Relaxed structures: Im-3m W(100) on Im-3m Ta(100)

1 cell of W(100) on 1 of Ta(100), with [010] along [001]; the film is strained by +4.3% and +4.3% in the plane and −3.0% along its normal. The learned potential PET-MAD placed the film on the substrate, for up to three pairs of terminations. DFT then relaxed up to 6 Å on each side of the interface, with the rest of the substrate held and the rest of the film rigid, and the same atoms of each slab alone.

The interface (Ta7W8), relaxed in r2SCAN+rVV10:
15
Lattice="3.294 0 0 0 3.294 0 0 0 35.84" pbc="T T F"
Ta 3.288 3.293 7.02
Ta 1.643 1.644 8.46
Ta 3.292 3.292 10.126
Ta 1.647 1.647 11.804
Ta 0.001 0.001 13.418
Ta 1.648 1.649 15.058
Ta 0.002 0.003 16.719
W 1.65 1.651 18.293
W 0.003 0.004 19.824
W 1.651 1.652 21.371
W 0.005 0.006 22.889
W 1.652 1.653 24.452
W 0.006 0.008 25.939
W 1.655 1.655 27.568
W 0.011 0.008 28.844

The strained slab of Im-3m W(100) alone (W8), relaxed in r2SCAN+rVV10:
8
Lattice="3.294 0 0 0 3.294 0 0 0 24" pbc="T T F"
W 1.659 1.658 6.845
W 0.011 0.011 8.136
W 1.658 1.658 9.719
W 0.01 0.011 11.221
W 1.657 1.658 12.783
W 0.011 0.012 14.269
W 1.66 1.66 15.899
W 0.016 0.013 17.174
